Relaxed structures: amorphous Ta0.7La0.3O1.34N0.57 on 4H-SiC

The learned potential PET-MAD made the insulator by melting and quenching. DFT then relaxed each cell, the stacks only partly.

A cell of the glass alone (La10N19O44Ta23), relaxed in r2SCAN:
96
Lattice="11.1257 0.429 -0.1298 0.429 11.7844 0.0745 -0.1298 0.0745 11.3243" pbc="T T T"
N 10.757 5.823 0.018
O 4.618 4.811 0.322
O 5.294 8.483 0.298
O 8.114 7.501 0.363
O 8.004 4.82 0.623
Ta 7.006 9.034 0.632
O 2.69 6.835 0.71
La 0.599 0.372 0.837
La 3.269 9.216 0.829
La 6.449 3.24 1.028
Ta 9.155 6.136 1.14
O 8.94 9.758 1.224
Ta 0.494 3.809 1.26
Ta 8.548 11.746 1.275
Ta 10.89 9.559 1.458
O 6.78 10.849 1.542
N 11.174 7.677 1.856
Ta 3.607 5.175 1.969
N 2.739 0.207 2.229
O 0.608 2.172 2.256
O 10.154 4.692 2.331
N 10.178 11.667 2.35
N 1.889 4.488 2.367
N 1.305 9.937 2.511
O 7.33 1.188 2.62
N 4.551 3.69 2.705
O 6.67 8.481 2.717
N 8.936 6.798 3.127
N 7.656 3.887 3.294
O 4.075 6.34 3.387
N 4.001 9.255 3.406
La 2.6 2.373 3.576
Ta 2.72 10.803 3.612
Ta 11.078 7.505 3.768
La 6.201 10.634 3.962
Ta 9.09 4.93 4.126
Ta 10.758 11.2 4.137
Ta 7.96 2.14 4.24
Ta 7.387 7.574 4.203
N 10.434 9.237 4.219
O 1.78 7.314 4.56
La 5.555 4.666 4.687
Ta 3.679 7.884 4.733
N 8.984 0.55 4.843
O 1.269 11.645 4.761
O 10.823 5.883 4.869
O 4.093 11.776 4.911
O 9.415 3.23 5.137
N 7.92 9.077 5.103
O 7.801 5.834 5.215
O 5.56 7.344 5.192
O 6.508 2.295 5.365
O 3.749 3.475 5.621
O 1.311 2.37 5.715
O 3.423 9.344 6.002
Ta 9.496 9.364 6.314
O 10.824 10.707 6.413
N 5.989 10.581 6.542
La 10.639 1.549 6.601
O 3.461 6.675 6.621
Ta 4.161 11.079 6.723
O 10.478 7.96 6.935
Ta 2.686 2.653 6.969
O 5.883 5.015 7.143
La 1.037 5.912 7.151
N 3.894 1.239 7.416
La 6.188 2.449 7.728
Ta 5.025 6.565 7.661
O 8.409 9.721 7.807
O 2.428 11.044 7.817
O 10.963 4.631 8.17
O 5.931 8.189 8.157
N 2.58 4.104 8.322
N 1.285 1.678 8.433
Ta 6.521 10.046 8.354
O 8.459 2.433 8.599
O 7.35 12.023 8.652
O 10.438 11.99 8.653
La 0.833 9.736 8.9
O 4.77 10.851 8.889
O 4.308 5.953 9.238
Ta 2.775 0.461 9.276
O 1.18 7.073 9.325
Ta 0.939 3.294 9.428
Ta 8.465 0.823 9.476
O 5.423 3.34 9.732
Ta 3.778 4.166 9.985
O 3.155 2.128 10.254
O 7.149 9.91 10.282
N 2.332 11.099 10.562
O 1.899 4.39 10.912
O 0.033 2.587 11.026
O 9.836 11.778 11.134
O 7.449 1.417 11.21
Ta 0.874 6.893 11.187
N 0.523 8.855 11.233

A cell of the glass alone (La10N19O44Ta23), relaxed in r2SCAN:
96
Lattice="11.3252 -0.0544 -0.1036 -0.0544 11.2093 -0.0363 -0.1036 -0.0363 11.0966" pbc="T T T"
O 8.072 4.946 0.003
O 1.773 7.993 0.042
Ta 2.503 1.519 0.116
N 6.392 7.022 0.055
O 5.842 1.653 0.298
O 0.78 0.64 0.443
Ta 2.978 4.605 0.738
O 5.576 10.097 0.934
Ta 0.396 6.457 0.958
O 1.707 3.139 1.101
O 10.833 4.893 1.32
La 2.962 9.614 1.331
N 8.013 9.12 1.393
O 9.253 1.537 1.6
O 3.543 1.256 1.711
N 4.521 4.099 1.659
La 10.25 10.428 1.799
N 2.095 5.738 2.096
La 6.638 5.605 2.219
Ta 5.206 2.343 2.253
N 7.073 3.219 2.271
O 11.251 7.695 2.257
Ta 6.864 10.136 2.613
O 6.503 0.809 2.722
O 1.193 10.383 2.696
O 3.54 8.081 2.908
La 0.473 3.595 3.094
Ta 8.245 1.96 3.163
O 8.468 6.646 3.26
O 8.502 10.882 3.379
O 9.393 3.465 3.81
O 4.903 5.993 3.843
Ta 3.111 6.245 3.77
Ta 10.112 7.231 3.769
O 11.001 0.792 3.919
O 11.051 5.517 4.029
N 5.903 9.228 3.953
O 3.312 10.639 4.141
N 4.88 2.322 4.162
Ta 1.445 0.209 4.31
O 2.061 2.006 4.271
O 10.331 9.004 4.419
Ta 4.13 9.059 4.616
O 2.552 4.598 4.674
O 8.013 1.535 5.077
O 2.664 7.536 5.156
Ta 3.566 3.005 5.285
Ta 9.537 4.74 5.332
La 9.534 10.932 5.627
N 9.901 6.714 5.776
O 1.064 10.6 5.956
N 7.84 5.189 6.163
La 6.209 1.181 6.436
O 10.556 3.75 6.457
N 5.01 3.779 6.61
La 0.556 8.16 6.633
N 4.335 9.409 6.563
O 6.983 8.169 6.654
N 3.376 1.778 6.781
Ta 8.453 7.018 7.144
O 7.739 10.859 7.322
O 9.592 8.827 7.401
Ta 6.59 4.372 7.524
Ta 5.384 8.377 7.776
O 7.436 2.778 7.922
La 2.801 10.906 7.922
O 2.405 4.11 8.021
O 10.327 0.107 8.076
O 1.049 6.456 8.114
Ta 3.874 3.084 8.294
N 6.754 6.324 8.407
N 4.051 7.063 8.504
N 9.388 5.889 8.55
O 1.837 8.829 8.576
O 5.012 1.201 8.688
La 0.112 4.334 8.653
Ta 8.715 10.117 8.785
O 1.382 1.407 9.203
N 5.379 4.133 9.253
N 5.403 9.5 9.305
Ta 2.23 7.133 9.424
N 8.105 8.4 9.522
Ta 10.989 0.847 9.72
Ta 5.299 5.999 9.679
O 10.116 2.455 9.856
O 7.356 11.027 10.029
Ta 8.529 6.458 10.112
Ta 5.315 0.131 10.242
O 3.219 2.978 10.286
O 9.9 10.549 10.385
N 3.321 11.14 10.447
O 1.205 5.512 10.5
O 3.582 6.044 10.736
La 7.833 2.64 10.863
O 10.094 7.053 10.974
Ta 6.787 8.83 10.953

A cell of the glass alone (La10N19O44Ta23), relaxed in r2SCAN:
96
Lattice="11.0487 -0.1979 -0.0352 -0.1979 11.0859 -0.0131 -0.0352 -0.0131 11.5025" pbc="T T T"
N 4.051 4.553 0.021
O 9.526 4.438 0.071
Ta 4.997 6.239 0.084
N 3.296 7.194 0.124
O 1.827 9.523 0.221
La 10.517 9.411 0.327
N 8.74 7.248 0.365
Ta 2.186 5.02 0.469
O 0.684 6.195 0.531
Ta 7.117 8.293 0.503
N 3.444 1.087 0.684
Ta 8.088 5.429 0.739
N 1.393 3.359 1.15
Ta 5.691 0.133 1.427
O 6.212 2.021 1.477
N 6.133 6.8 1.575
N 6.87 9.88 1.604
O 0.588 0.531 1.937
Ta 2.089 1.726 1.933
La 2.421 8.286 2.216
N 4.087 10.14 2.325
O 9.515 2.174 2.436
O 0.056 8.368 2.427
O 2.542 5.648 2.483
N 8.032 4.908 2.593
La 10.874 4.342 2.908
O 8.159 7.71 3.225
O 9.532 10.064 3.208
O 5.955 0.586 3.529
La 7.218 2.658 3.517
Ta 10.29 0.753 3.593
N 3.23 1.657 3.571
O 0.749 2.456 3.581
Ta 6.874 6.243 3.557
O 5.291 5.007 3.664
Ta 10 8.017 3.921
Ta 4.095 -0.07 4.004
O 2.245 9.932 4.131
Ta 3.502 5.43 4.194
La 7.219 9.821 4.205
O 10.163 6.168 4.268
O 3.199 7.439 4.296
O 5.864 7.729 4.54
O 8.741 1.003 4.714
N 2.421 4.089 4.879
Ta 1.984 2.229 5.079
N 0.452 0.647 5.244
O 10.238 3.686 5.19
O 7.632 5.601 5.239
O 0.38 8.554 5.303
O 4.982 10.028 5.443
N 8.906 8.658 5.604
O 6.149 2.945 5.681
Ta 4.325 8.105 5.735
Ta 1.333 10.15 5.883
O 2.992 0.638 5.981
Ta 9.324 5.081 6.041
N 4.034 6.089 6.088
O 2.909 9.113 6.632
La 10.033 1.695 7.048
O 1.409 2.583 6.993
Ta 9.946 8.225 7.067
N 10.309 6.296 7.188
N 8.552 3.758 7.309
Ta 6.666 3.442 7.352
O 0.174 9.896 7.444
O 5.382 7.82 7.49
La 4.471 0.114 7.833
Ta 4.22 5.86 7.904
O 3.274 4.274 8.093
O 5.935 5.014 8.178
O 8.463 7.995 8.347
O 6.03 2.023 8.402
O 8.824 0.393 8.459
O 6.3 10.231 8.52
Ta 1.869 3.103 8.781
O 3.048 7.021 8.843
Ta 6.689 8.424 8.841
O -0.011 2.872 9.158
N 2.99 1.689 9.367
N 3.166 9.915 9.526
La 10.632 5.757 9.847
O 0.516 8.082 9.879
Ta 7.772 0.301 9.995
O 1.582 4.668 10.082
Ta 2.397 8.275 10.183
N 5.897 7.493 10.367
O 7.596 9.325 10.413
O 7.862 2.112 10.465
Ta 2.526 0.234 10.665
O 0.694 0.48 10.688
La 5.43 2.728 10.831
O 5.905 0.261 10.961
O 6.634 4.848 11.151
O 9.147 0.043 11.3
La 10.165 2.083 11.384

A cell of the glass alone (La10N19O44Ta23), relaxed in r2SCAN:
96
Lattice="11.5592 -0.1013 -0.3415 -0.1013 11.4688 0.0094 -0.3415 0.0094 10.7925" pbc="T T T"
O 2.641 3.622 -0.068
O 11.158 5.243 0.017
O 6.946 9.964 0.035
La 2.38 9.151 0.109
Ta 8.718 10.55 0.053
O 6.226 1.952 0.17
O 10.659 10.222 0.188
O 0.452 7.92 0.815
O 3.995 7.768 0.876
N 8.478 0.694 1.127
O 10.881 2.774 1.08
O 3.326 11.03 1.512
Ta 10.953 8.872 1.588
O 8.91 9.241 1.616
La 5.586 11.24 1.56
Ta 1.758 0.496 1.743
Ta 2.965 3.913 1.791
O 4.623 4.782 1.76
La 6.892 3.712 1.912
O 10.052 7.11 1.931
O 6.525 7.626 1.86
O 1.187 10.008 2.233
Ta 9.869 1.442 2.268
N 2.765 2.053 2.45
La 10.872 4.971 2.442
O 1.693 4.965 2.522
Ta 8.241 7.527 2.597
O 0.07 0.765 2.728
O 5.576 1.81 2.859
O 8.125 5.641 2.957
N 9.185 3.049 3.135
La 4.489 7.192 3.119
O 2.364 8.008 3.629
N 11.017 9.133 3.572
O 5.364 9.878 3.582
Ta 4.031 1.984 3.983
N 9.377 0.612 4.072
O 3.964 3.8 4.108
O 8.217 8.044 4.323
Ta 1.481 9.481 4.265
O 11.241 5.961 4.54
N 2.904 10.855 4.635
Ta 10.191 10.481 4.773
Ta 8.922 2.328 5.01
N 7.196 3.382 5.157
O 5.843 6.468 5.203
Ta 4.917 10.253 5.333
O 5.254 1.031 5.425
N 2.426 2.092 5.373
La 8.027 5.853 5.502
N 0.339 11.186 5.624
O 2.566 5.703 5.757
O 10.355 3.292 5.886
O 4.338 8.533 5.871
Ta 0.962 6.68 6.042
O 1.218 8.539 5.993
Ta 2.112 0.395 6.137
Ta 2.921 3.802 6.209
O 6.572 10.164 6.2
O 8.053 1.395 6.493
Ta 6.347 2.352 6.506
N 9.454 10.131 6.462
N 4.617 3.439 6.893
Ta 5.201 7.07 6.984
O 8.795 7.498 7.077
O 3.636 11.004 7.101
Ta 7.958 9.136 7.308
Ta 11.253 4.055 7.42
O 6.673 5.622 7.578
N 1.764 3.628 7.747
N 0.268 6.045 7.69
N 6.193 8.288 7.947
O 1.392 0.731 7.988
O 6.857 3.114 8.36
N 9.551 4.694 8.402
O 4.139 6.442 8.418
La 10.811 10.926 8.382
O 6.219 0.697 8.462
Ta 4.468 0.112 8.74
O 8.661 9.514 9.035
Ta 7.67 5.095 9.14
La 10.466 7.163 9.112
O 0.316 9.149 9.14
La 4.345 4.126 9.25
N 3.607 1.677 9.281
N -0.239 2.837 9.253
Ta 1.683 2.056 9.401
O 8.776 0.6 9.458
Ta 7.357 1.86 9.82
O 8.148 6.708 9.893
O 4.124 10.206 9.967
Ta 10.182 3.645 10.193
La 5.573 7.74 10.31
O 6.096 5.115 10.375
N 8.213 3.493 10.52
N 1.045 0.768 10.722

A cell of the glass alone (La10N19O44Ta23), relaxed in r2SCAN:
96
Lattice="11.2296 0.2702 -0.0116 0.2702 11.3099 0.5451 -0.0116 0.5451 10.8756" pbc="T T T"
Ta 5.351 3.818 0.267
Ta 7.025 1.08 0.425
O 1.401 1.733 0.404
O 8.636 2.109 0.578
O 10.541 3.856 0.639
O 6.678 5.306 0.893
O 1.491 6.268 1.006
La 0.804 10.735 0.988
O 6.43 2.836 1.632
La 1.566 3.82 1.613
O 4.283 7.512 1.622
O 4.445 4.653 1.831
O 3.499 11.267 1.773
La 8.529 4.075 1.933
La 9.379 8.004 2.241
O 9.932 10.382 2.229
Ta 5.629 6.378 2.273
O 6.938 7.748 2.446
O 6.971 11.287 2.365
La 5.303 9.635 2.693
O 2.913 2.191 2.826
O 0.438 8.537 2.942
La 2.426 7.302 3.202
Ta 2.527 0.353 3.283
O 11.171 3.914 3.386
O 0.921 11.348 3.355
La 5.056 2.893 3.587
O 6.585 5.056 3.676
O 4.628 0.377 3.843
O 2.33 4.908 3.829
N 3.114 9.609 3.954
Ta 10.755 10.277 3.975
N 9.624 6.155 4.101
N 4.764 6.908 4.086
O 8.655 3.405 4.209
O 9.418 8.885 4.53
Ta 10.289 4.421 4.873
O 9.67 11.698 4.871
N 6.673 1.665 5.049
Ta 5.855 5.937 5.23
Ta 8.591 1.774 5.258
O 4.549 4.392 5.447
Ta 9.131 7.272 5.611
N 0.645 9.383 5.602
Ta 2.559 4.706 5.653
N 7.245 7.321 5.67
N 2.506 11.528 5.751
O 2.518 6.74 5.938
Ta 2.756 9.673 5.859
O 10.279 2.716 5.955
O 0.559 4.83 6.082
Ta 5.841 11.424 6.079
O 2.578 2.905 6.216
O 7.181 10.089 6.226
N 4.654 9.608 6.545
O 9.287 5.393 6.722
O 6.731 4.575 6.831
O 4.957 0.819 7.149
O 8.363 1.378 7.149
O 5.013 6.926 7.066
Ta 6.211 8.561 7.062
La 0.969 1.652 7.342
N 10.234 7.801 7.272
Ta 0.303 9.04 7.41
O 3.297 4.931 7.676
La 4.822 3.072 7.768
Ta 3.105 6.808 7.837
N 2.19 8.87 7.792
Ta 11.056 5.659 8
O 11.042 11.067 7.997
Ta 7.722 5.21 8.264
O 7.624 7.169 8.292
N 0.206 3.614 8.629
N 1.318 6.413 8.739
N 6.173 9.295 8.821
O 8.843 9.85 8.803
O 8.504 3.601 8.961
N 2.853 1.215 9.087
Ta 9.395 11.711 9.054
N 9.639 5.932 9.347
Ta 9.274 7.851 9.309
La 3.987 10.201 9.262
O 6.102 4.843 9.39
N 10.426 1.415 9.569
O 3.529 7.523 9.609
O 11.045 8.591 9.865
Ta 10.144 3.357 9.954
Ta 1.665 7.748 10.3
Ta 7.2 9.856 10.304
N 7.957 11.723 10.421
N 5.335 2.361 10.482
Ta 3.239 1.945 10.743
O 3.436 3.982 10.687
O 2.056 9.55 10.785
N 8.33 8.387 10.917
O 5.608 10.275 11.215

A cell of the glass alone (La10N19O44Ta23), relaxed in r2SCAN:
96
Lattice="10.8486 -0.1023 -0.0334 -0.1023 11.6377 0.1934 -0.0334 0.1934 11.3019" pbc="T T T"
O 1.35 1.087 0.29
N 3.632 8.223 0.282
O 9.402 7.042 0.547
O 8.141 3.002 0.741
Ta 0.962 5.475 0.697
O 10.438 4.041 1.007
Ta 7.581 7.268 1.009
Ta 4.728 9.684 0.978
O 9.38 11.399 1.054
N 5.342 4.336 1.249
O 0.642 9.694 1.216
Ta 6.243 2.603 1.288
O 2.741 5.62 1.53
O 4.702 1.501 1.617
O 5.953 8.32 1.618
Ta 0.431 0.29 1.686
O 8.331 8.978 1.928
O 7.267 0.733 2.078
N 7.36 6.031 2.415
O 0.596 6.062 2.581
Ta 8.274 10.789 2.643
N 10.809 1.636 2.705
O 4.33 10.302 2.767
La 9.225 3.43 2.929
La 10.377 8.154 2.883
Ta 5.87 4.867 3.018
O 1.794 11.369 3.144
N 6.729 3.123 3.153
Ta 2.525 6.453 3.291
N 2.08 8.28 3.265
O 4.449 6.345 3.39
La 5.599 0.669 3.844
N 9.745 10.706 3.776
O 6.957 10.336 4.025
La 6.094 8.138 4.062
Ta 2.752 9.838 4.115
La 0.763 0.874 4.801
O 4.795 4.032 4.786
N 8.724 7.966 4.907
O 2.071 5.906 5.045
O 9.779 5.21 5.109
O 9.423 2.612 5.179
N 6.785 5.877 5.228
N 4.203 9.124 5.235
O 3.716 0.789 5.427
O 1.317 3.091 5.526
O 7.317 0.621 5.633
N 1.477 10.167 5.557
Ta 8.495 6.442 5.91
La 8.588 10.083 6.037
Ta 10.788 3.925 6.168
Ta 5.614 4.755 6.245
O 4.381 6.32 6.529
Ta 8.231 1.906 6.563
N 6.94 3.316 6.743
O 9.863 0.521 6.827
Ta 2.509 6.325 6.925
Ta 4.491 8.826 7.147
N 6.478 8.996 7.092
Ta 3.541 0.61 7.265
N 2.395 8.123 7.315
N 0.778 5.33 7.39
Ta 1.359 9.85 7.435
O 10.452 9.141 7.463
N 1.631 0.325 7.619
O 10.013 2.918 7.616
N 8.307 6.834 7.851
N 3.841 10.47 7.85
O 5.272 4.464 8.294
Ta 0.036 1.225 8.442
O 7.62 1.397 8.415
O 4.591 1.757 8.37
Ta 6.951 7.947 8.669
Ta 6.323 2.972 8.763
O 2.877 5.603 8.76
O 4.998 7.664 8.792
O 1.545 2.615 8.922
Ta 1.326 4.48 9.141
O 7.788 4.01 9.512
La 10.165 7.708 9.492
O 1.324 9.435 9.515
O 10.193 11.348 9.549
O 8.1 9.124 9.621
N 10.645 5.163 10.017
O 9.926 2.154 10.054
La 8.001 11.517 10.45
O 5.903 2.372 10.575
Ta 9.304 3.75 10.636
O 6.709 6.948 10.667
La 4.294 6.247 10.76
La 3.387 1.679 10.944
O 2.182 4.487 10.925
O 1.114 7.409 11.223
O 5.94 10.736 11.221
Ta 1.93 9.366 11.269
O 3.103 10.925 11.454

A periodic stack with two interfaces, and hydrogen caps where the channel is cut (C120H24La9N20O48Si120Ta21), relaxed in r2SCAN:
362
Lattice="9.2284 5.328 0 -9.2284 5.328 0 0 0 43.4347" pbc="T T T"
Si -4.605 2.673 0.014
Si 4.635 2.711 0.008
Si -6.154 5.32 0.004
Si -3.082 5.359 0.03
Si 6.196 5.356 0.019
Si -1.529 7.983 0.023
Si 1.56 7.978 0.083
C 0.006 1.772 0.543
C -3.07 1.798 0.644
C 3.077 1.787 0.569
C -7.673 4.437 0.65
C 1.53 4.446 0.611
C -4.615 4.454 0.622
C -1.537 4.467 0.615
C 4.633 4.473 0.628
C -3.077 7.123 0.647
C 0.012 7.11 0.636
C 3.097 7.093 0.62
C -1.502 9.765 0.605
Si -3.076 1.781 2.517
Si 0.001 1.774 2.482
Si 3.074 1.778 2.493
Si -7.69 4.441 2.529
Si -4.614 4.443 2.517
Si -1.535 4.444 2.505
Si 1.534 4.439 2.5
Si 4.616 4.447 2.512
Si -3.076 7.107 2.523
Si 0.001 7.1 2.52
Si 3.084 7.097 2.518
Si -1.528 9.766 2.507
C -1.538 0.888 3.142
C 1.538 0.888 3.142
C -6.152 3.552 3.142
C -3.076 3.552 3.142
C 0 3.552 3.142
C 3.076 3.552 3.142
C 6.152 3.552 3.142
C -4.614 6.216 3.142
C -1.538 6.216 3.142
C 1.538 6.216 3.142
C 4.614 6.216 3.142
C 0 8.88 3.142
Si -1.538 0.888 5.036
Si 1.538 0.888 5.036
Si -6.152 3.552 5.036
Si -3.076 3.552 5.036
Si 0 3.552 5.036
Si 3.076 3.552 5.036
Si 6.152 3.552 5.036
Si -4.614 6.216 5.036
Si -1.538 6.216 5.036
Si 1.538 6.216 5.036
Si 4.614 6.216 5.036
Si 0 8.88 5.036
C -3.076 1.776 5.666
C 0 1.776 5.666
C 3.076 1.776 5.666
C -7.69 4.44 5.666
C -4.614 4.44 5.666
C -1.538 4.44 5.666
C 1.538 4.44 5.666
C 4.614 4.44 5.666
C 7.69 4.44 5.666
C -3.076 7.104 5.666
C 0 7.104 5.666
C 3.076 7.104 5.666
Si -3.076 1.776 7.554
Si 0 1.776 7.554
Si 3.076 1.776 7.554
Si -7.69 4.44 7.554
Si -4.614 4.44 7.554
Si -1.538 4.44 7.554
Si 1.538 4.44 7.554
Si 4.614 4.44 7.554
Si 7.69 4.44 7.554
Si -3.076 7.104 7.554
Si 0 7.104 7.554
Si 3.076 7.104 7.554
C 0 0 8.178
C -4.614 2.664 8.178
C -1.538 2.664 8.178
C 1.538 2.664 8.178
C 4.614 2.664 8.178
C -6.152 5.328 8.178
C -3.076 5.328 8.178
C 0 5.328 8.178
C 3.076 5.328 8.178
C 6.152 5.328 8.178
C -1.538 7.992 8.178
C 1.538 7.992 8.178
Si 0 0 10.071
Si -4.614 2.664 10.071
Si -1.538 2.664 10.071
Si 1.538 2.664 10.071
Si 4.614 2.664 10.071
Si -6.152 5.328 10.071
Si -3.076 5.328 10.071
Si 0 5.328 10.071
Si 3.076 5.328 10.071
Si 6.152 5.328 10.071
Si -1.538 7.992 10.071
Si 1.538 7.992 10.071
C -3.076 1.776 10.702
C 0 1.776 10.702
C 3.076 1.776 10.702
C -7.69 4.44 10.702
C -4.614 4.44 10.702
C -1.538 4.44 10.702
C 1.538 4.44 10.702
C 4.614 4.44 10.702
C 7.69 4.44 10.702
C -3.076 7.104 10.702
C 0 7.104 10.702
C 3.076 7.104 10.702
H -3.076 1.776 11.772
H 0 1.776 11.772
H 3.076 1.776 11.772
H -7.69 4.44 11.772
H -4.614 4.44 11.772
H -1.538 4.44 11.772
H 1.538 4.44 11.772
H 4.614 4.44 11.772
H 7.69 4.44 11.772
H -3.076 7.104 11.772
H 0 7.104 11.772
H 3.076 7.104 11.772
H -3.076 1.776 15.632
H 0 1.776 15.632
H 3.076 1.776 15.632
H -7.69 4.44 15.632
H -4.614 4.44 15.632
H -1.538 4.44 15.632
H 1.538 4.44 15.632
H 4.614 4.44 15.632
H 7.69 4.44 15.632
H -3.076 7.104 15.632
H 0 7.104 15.632
H 3.076 7.104 15.632
C -3.076 1.776 16.702
C 0 1.776 16.702
C 3.076 1.776 16.702
C -7.69 4.44 16.702
C -4.614 4.44 16.702
C -1.538 4.44 16.702
C 1.538 4.44 16.702
C 4.614 4.44 16.702
C 7.69 4.44 16.702
C -3.076 7.104 16.702
C 0 7.104 16.702
C 3.076 7.104 16.702
Si 0 0 17.333
Si -4.614 2.664 17.333
Si -1.538 2.664 17.333
Si 1.538 2.664 17.333
Si 4.614 2.664 17.333
Si -6.152 5.328 17.333
Si -3.076 5.328 17.333
Si 0 5.328 17.333
Si 3.076 5.328 17.333
Si 6.152 5.328 17.333
Si -1.538 7.992 17.333
Si 1.538 7.992 17.333
C 0 0 19.227
C -4.614 2.664 19.227
C -1.538 2.664 19.227
C 1.538 2.664 19.227
C 4.614 2.664 19.227
C -6.152 5.328 19.227
C -3.076 5.328 19.227
C 0 5.328 19.227
C 3.076 5.328 19.227
C 6.152 5.328 19.227
C -1.538 7.992 19.227
C 1.538 7.992 19.227
Si -3.076 1.776 19.85
Si 0 1.776 19.85
Si 3.076 1.776 19.85
Si -7.69 4.44 19.85
Si -4.614 4.44 19.85
Si -1.538 4.44 19.85
Si 1.538 4.44 19.85
Si 4.614 4.44 19.85
Si 7.69 4.44 19.85
Si -3.076 7.104 19.85
Si 0 7.104 19.85
Si 3.076 7.104 19.85
C -3.076 1.776 21.738
C 0 1.776 21.738
C 3.076 1.776 21.738
C -7.69 4.44 21.738
C -4.614 4.44 21.738
C -1.538 4.44 21.738
C 1.538 4.44 21.738
C 4.614 4.44 21.738
C 7.69 4.44 21.738
C -3.076 7.104 21.738
C 0 7.104 21.738
C 3.076 7.104 21.738
Si -1.538 0.888 22.369
Si 1.538 0.888 22.369
Si -6.152 3.552 22.369
Si -3.076 3.552 22.369
Si 0 3.552 22.369
Si 3.076 3.552 22.369
Si 6.152 3.552 22.369
Si -4.614 6.216 22.369
Si -1.538 6.216 22.369
Si 1.538 6.216 22.369
Si 4.614 6.216 22.369
Si 0 8.88 22.369
C -1.538 0.888 24.262
C 1.538 0.888 24.262
C -6.152 3.552 24.262
C -3.076 3.552 24.262
C 0 3.552 24.262
C 3.076 3.552 24.262
C 6.152 3.552 24.262
C -4.614 6.216 24.262
C -1.538 6.216 24.262
C 1.538 6.216 24.262
C 4.614 6.216 24.262
C 0 8.88 24.262
Si -3.079 1.778 24.899
Si 0.006 1.768 24.894
Si -4.61 4.431 24.907
Si -1.55 4.438 24.901
Si 1.539 4.433 24.884
Si 4.607 4.441 24.898
Si -6.144 7.108 24.916
Si -3.086 7.098 24.904
Si 0 7.105 24.88
Si 3.078 7.107 24.916
Si -1.541 9.763 24.872
Si 1.536 9.758 24.875
C -1.557 9.741 26.741
C 1.526 9.736 26.742
C 0.016 1.741 26.794
C -4.613 4.411 26.788
C -1.57 4.434 26.797
C 1.527 4.423 26.764
C 4.593 4.454 26.794
C -6.128 7.104 26.845
C -3.106 7.088 26.801
C -0.007 7.099 26.765
C 3.076 7.108 26.836
C 6.151 7.096 26.79
Si -0.026 5.321 27.323
Si -1.536 2.642 27.412
Si 1.548 2.647 27.425
Si -6.162 5.274 27.375
Si 3.047 5.332 27.446
Si 6.152 5.32 27.358
Si -1.57 7.961 27.363
Si 1.526 7.986 27.413
Si -0.012 10.582 27.363
Si -4.594 2.654 27.492
Si 4.642 2.709 27.474
Si -3.118 5.319 27.489
O -6.23 5.165 28.973
O 6.168 5.211 28.996
O 0.007 5.308 28.976
N -1.433 2.546 29.111
O 4.737 2.875 29.144
O -3.209 5.301 29.127
O 4.706 7.936 29.138
N -1.578 7.978 29.09
O 1.405 8.015 29.089
N -0.036 10.434 29.115
N 1.502 2.668 29.22
N 2.849 5.315 29.171
Ta -0.078 1.49 29.962
Ta 1.363 4.481 29.992
Ta -0.233 8.595 30.115
Ta 5.953 4.079 30.493
La -5.592 6.465 30.532
La -2.689 3.732 30.699
La 3.298 7.118 30.796
O -0.328 4.229 31.344
O 1.428 1.037 31.36
O -1.548 9.396 31.365
O 0.297 7.28 31.534
O -1.034 1.375 31.602
N 5.249 5.474 31.607
O -5.25 4.201 31.715
O -3.905 7.877 31.71
O 1.895 5.184 31.764
Ta 0.069 5.64 32.59
O -1.892 6.163 32.568
Ta 0.384 0.779 32.984
N -2.884 2.663 33.297
Ta 6.156 6.122 33.273
Ta -3.312 7.084 33.352
Ta -5.906 4.189 33.511
O 3.306 7.567 33.457
N -7.789 4.543 33.615
N -5.013 6.178 33.752
N 0.815 2.359 33.881
O -0.676 4.488 34.108
N 7.939 5.924 34.121
O 1.04 6.429 34.11
O -2.919 8.758 34.212
Ta -1.362 2.808 34.573
Ta 2.871 6.121 34.803
O 2.776 4.199 34.904
N 4.983 5.859 34.886
La -0.287 8.691 35.122
O -5.191 4.124 35.341
O -2.871 6.298 35.26
Ta 1.604 2.718 35.605
Ta -4.659 6.04 35.767
Ta 5.597 4.246 35.969
O -2.484 3.318 36.072
O -0.183 2.453 36.271
N -6.745 6.469 36.272
O -4.551 7.967 36.38
O 7.275 4.245 36.62
N 2.687 6.698 36.587
O -0.147 6.843 36.69
N 1.225 9.14 36.936
O 1.411 4.102 37.031
La 4.945 7.791 37.197
La -0.943 4.596 37.52
O -4.866 5.146 37.589
O 4.822 5.176 37.601
Ta -6.857 5.09 37.657
Ta 2.873 4.878 37.965
Ta 0.956 7.465 38.044
O -0.548 6.491 39.08
O -6.298 3.637 39.213
N 1.956 6.047 39.168
N -2.892 1.993 39.271
O -7.55 5.889 39.27
O 0.25 3.628 39.424
N 3.226 3.66 39.367
O -2.488 4.801 39.498
O 0.312 8.789 39.472
O -3.073 7.515 39.66
La -0.47 1.543 40.062
La 5.484 4.516 40.087
La -5.29 6.801 40.172
Ta -1.758 6.412 40.499
Ta -3.118 3.274 40.64
Ta 1.431 4.603 40.633
Ta 1.658 9.402 40.617
N -0.019 5.412 41.636
N -1.658 2.767 41.69
O 1.514 2.8 41.692
O -8.974 5.191 41.72
O -4.577 2.763 41.8
O 4.659 2.809 41.823
O -6.248 5.231 41.763
O 2.974 5.218 41.781
O -3.115 5.399 41.794
O 6.348 5.409 41.846
O -1.537 7.815 41.824
O 1.64 8.032 41.862
Si -1.553 2.694 43.408
Si 1.539 2.692 43.364
Si 3.079 5.316 43.419
Si -0.004 5.354 43.378
Si 0.042 10.628 43.394
